Relaxed crystal structures

Lu2MgTe4 (Fd-3m), relaxed in r2SCAN+rVV10:
{"group": "Fd-3m", "origin": 2, "cell": {"a": 12.312}, "sites": [["Lu", "16c", 0, 0, 0], ["Mg", "8b", 0.375, 0.375, 0.375], ["Te", "32e", 0.2447, 0.2447, 0.2447]]}

Lu2MgTe4 (P2/m), relaxed in r2SCAN+rVV10:
{"group": "P2/m", "cell": {"a": 7.27, "b": 4.25, "c": 7.267, "beta": 107.72}, "sites": [["Mg", "1a", 0, 0, 0], ["Lu", "1f", 0, 0.5, 0.5], ["Lu", "1g", 0.5, 0, 0.5], ["Te", "2m", 0.2458, 0, 0.7524], ["Te", "2n", 0.2566, 0.5, 0.2417]]}
